Relaxed structures from a DFT study of the Al adatom on Al-terminated D023 Al3Zr(110)

They can include metastable forms and reference structures, such as a clean host or a free molecule. Learned potentials proposed many of the starting structures, and made any amorphous part.

The clean face (24 Al and 8 Zr atoms), relaxed in r2SCAN with the first 16 atoms held:
32
Lattice="5.6591 0 0 2.8296 8.6122 0 0 0 25" pbc="T T F"
Zr 2.83 2.045 6.5
Al 5.659 2.162 6.5
Al 2.83 6.45 6.5
Zr 5.659 6.567 6.5
Al 1.415 0 7.915
Al 4.244 0 7.915
Al 1.415 4.306 7.915
Al 4.244 4.306 7.915
Zr 5.659 2.045 9.33
Al 2.83 2.162 9.33
Al 5.659 6.45 9.33
Zr 2.83 6.567 9.33
Al 1.415 0 10.744
Al 4.244 0 10.744
Al 1.415 4.306 10.744
Al 4.244 4.306 10.744
Zr 2.83 2.012 12.181
Al 5.659 2.161 12.158
Al 2.83 6.451 12.158
Zr 5.659 6.601 12.181
Al 1.415 4.306 13.496
Al 4.244 4.306 13.496
Al 1.426 0 13.642
Al 4.233 0 13.642
Zr 5.659 2.061 14.972
Zr 2.83 6.551 14.972
Al 2.83 2.071 15.31
Al 5.659 6.542 15.31
Al 1.415 4.306 16.136
Al 4.244 4.306 16.136
Al 1.43 0 16.438
Al 4.229 0 16.438

A slab (72 Al and 24 Zr atoms), relaxed in r2SCAN with the first 48 atoms held:
96
Lattice="8.4887 -8.6122 0 8.4887 8.6122 0 0 0 25" pbc="T T F"
Al 8.489 -6.45 6.5
Al 5.659 -2.162 6.5
Al 11.318 -2.162 6.5
Zr 2.83 -2.045 6.5
Zr 8.489 -2.045 6.5
Zr 14.148 -2.045 6.5
Zr 2.83 2.045 6.5
Zr 8.489 2.045 6.5
Zr 14.148 2.045 6.5
Al 5.659 2.162 6.5
Al 11.318 2.162 6.5
Al 8.489 6.45 6.5
Al 4.244 -4.306 7.915
Al 7.074 -4.306 7.915
Al 9.903 -4.306 7.915
Al 1.415 0 7.915
Al 4.244 0 7.915
Al 7.074 0 7.915
Al 9.903 0 7.915
Al 12.733 0 7.915
Al 15.563 0 7.915
Al 4.244 4.306 7.915
Al 7.074 4.306 7.915
Al 9.903 4.306 7.915
Zr 8.489 -6.567 9.33
Al 2.83 -2.162 9.33
Al 8.489 -2.162 9.33
Al 14.148 -2.162 9.33
Zr 5.659 -2.045 9.33
Zr 11.318 -2.045 9.33
Zr 5.659 2.045 9.33
Zr 11.318 2.045 9.33
Al 2.83 2.162 9.33
Al 8.489 2.162 9.33
Al 14.148 2.162 9.33
Zr 8.489 6.567 9.33
Al 4.244 -4.306 10.744
Al 7.074 -4.306 10.744
Al 9.903 -4.306 10.744
Al 1.415 0 10.744
Al 4.244 0 10.744
Al 7.074 0 10.744
Al 9.903 0 10.744
Al 12.733 0 10.744
Al 15.563 0 10.744
Al 4.244 4.306 10.744
Al 7.074 4.306 10.744
Al 9.903 4.306 10.744
Al 8.489 -6.459 12.158
Al 5.659 -2.153 12.158
Al 11.318 -2.153 12.158
Zr 2.83 -2.013 12.182
Zr 8.489 -2.013 12.182
Zr 14.148 -2.013 12.182
Zr 2.83 2.013 12.182
Zr 8.489 2.013 12.182
Zr 14.148 2.013 12.182
Al 5.659 2.153 12.158
Al 11.318 2.153 12.158
Al 8.489 6.459 12.158
Al 4.244 -4.306 13.495
Al 7.074 -4.306 13.495
Al 9.903 -4.306 13.495
Al 4.244 4.306 13.495
Al 7.074 4.306 13.495
Al 9.903 4.306 13.495
Al 1.425 0 13.643
Al 4.235 0 13.643
Al 7.084 0 13.643
Al 9.894 0 13.643
Al 12.743 0 13.643
Al 15.553 0 13.643
Zr 8.489 -6.553 14.969
Zr 5.659 -2.059 14.969
Zr 11.318 -2.059 14.969
Zr 5.659 2.059 14.969
Zr 11.318 2.059 14.969
Zr 8.489 6.553 14.969
Al 2.83 -2.071 15.314
Al 8.489 -2.071 15.314
Al 14.148 -2.071 15.314
Al 2.83 2.071 15.314
Al 8.489 2.071 15.314
Al 14.148 2.071 15.314
Al 4.244 -4.306 16.135
Al 7.074 -4.306 16.135
Al 9.903 -4.306 16.135
Al 4.244 4.306 16.135
Al 7.074 4.306 16.135
Al 9.903 4.306 16.135
Al 1.434 0 16.434
Al 4.225 0 16.434
Al 7.094 0 16.434
Al 9.884 0 16.434
Al 12.753 0 16.434
Al 15.543 0 16.434

A slab (73 Al and 24 Zr atoms), relaxed in r2SCAN with the first 48 atoms held:
97
Lattice="8.4887 -8.6122 0 8.4887 8.6122 0 0 0 25" pbc="T T F"
Al 8.489 -6.45 6.5
Al 5.659 -2.162 6.5
Al 11.318 -2.162 6.5
Zr 2.83 -2.045 6.5
Zr 8.489 -2.045 6.5
Zr 14.148 -2.045 6.5
Zr 2.83 2.045 6.5
Zr 8.489 2.045 6.5
Zr 14.148 2.045 6.5
Al 5.659 2.162 6.5
Al 11.318 2.162 6.5
Al 8.489 6.45 6.5
Al 4.244 -4.306 7.915
Al 7.074 -4.306 7.915
Al 9.903 -4.306 7.915
Al 1.415 0 7.915
Al 4.244 0 7.915
Al 7.074 0 7.915
Al 9.903 0 7.915
Al 12.733 0 7.915
Al 15.563 0 7.915
Al 4.244 4.306 7.915
Al 7.074 4.306 7.915
Al 9.903 4.306 7.915
Zr 8.489 -6.567 9.33
Al 2.83 -2.162 9.33
Al 8.489 -2.162 9.33
Al 14.148 -2.162 9.33
Zr 5.659 -2.045 9.33
Zr 11.318 -2.045 9.33
Zr 5.659 2.045 9.33
Zr 11.318 2.045 9.33
Al 2.83 2.162 9.33
Al 8.489 2.162 9.33
Al 14.148 2.162 9.33
Zr 8.489 6.567 9.33
Al 4.244 -4.306 10.744
Al 7.074 -4.306 10.744
Al 9.903 -4.306 10.744
Al 1.415 0 10.744
Al 4.244 0 10.744
Al 7.074 0 10.744
Al 9.903 0 10.744
Al 12.733 0 10.744
Al 15.563 0 10.744
Al 4.244 4.306 10.744
Al 7.074 4.306 10.744
Al 9.903 4.306 10.744
Zr 2.829 2.017 12.121
Al 8.473 -6.455 12.156
Al 5.661 -2.15 12.168
Al 11.318 -2.145 12.167
Zr 2.829 -2.007 12.186
Zr 8.492 -2.015 12.197
Zr 14.145 -2.016 12.198
Zr 8.496 2.017 12.185
Zr 14.14 2.017 12.185
Al 5.675 2.157 12.157
Al 11.318 2.151 12.16
Al 8.487 6.462 12.168
Al 4.243 -4.298 13.501
Al 7.071 -4.309 13.5
Al 9.899 -4.306 13.512
Al 4.248 4.306 13.512
Al 7.077 4.302 13.5
Al 9.904 4.314 13.501
Al 1.417 0.01 13.621
Al 4.242 0.01 13.62
Al 15.555 0.013 13.65
Al 7.082 0.013 13.65
Al 9.896 0.003 13.651
Al 12.741 0.003 13.651
Al 2.83 2.171 14.86
Zr 8.506 -6.539 14.995
Zr 11.318 -2.057 14.983
Zr 5.656 -2.034 14.991
Zr 5.642 2.072 14.995
Zr 11.318 2.071 14.973
Zr 8.492 6.578 14.991
Al 8.49 -2.056 15.327
Al 14.147 -2.055 15.327
Al 2.83 -2.042 15.314
Al 8.487 2.079 15.32
Al 14.15 2.079 15.321
Al 4.238 -4.293 16.145
Al 7.061 -4.287 16.142
Al 7.086 4.325 16.141
Al 9.91 4.319 16.145
Al 9.919 -4.296 16.213
Al 12.717 -4.296 16.214
Al 9.892 0.013 16.441
Al 12.745 0.013 16.441
Al 1.43 0.028 16.476
Al 4.229 0.027 16.475
Al 7.1 0.002 16.451
Al 15.538 0.002 16.452
Al 2.831 2.172 17.442
